Relaxed structures from a DFT study of the gas-phase ligand exchange WOCl4 + BH3 → WH(O)Cl3 + BH2Cl

They can include metastable forms and fragments. Learned potentials proposed many of the starting structures.

An intermediate (1 B, 4 Cl, 3 H, 1 O and 1 W atoms, singlet), relaxed in ωB97X-D3(BJ):
10
pbc="F F F"
W 0.537 0.912 0.38
Cl 2.251 -0.575 0.224
Cl -0.208 -0.263 -1.841
Cl 1.453 2.561 -0.839
Cl -1.61 1.656 0.343
O 0.826 1.33 1.97
B -0.776 -1.324 -0.386
H -0.363 -0.67 0.718
H -0.148 -2.337 -0.313
H -1.961 -1.288 -0.257
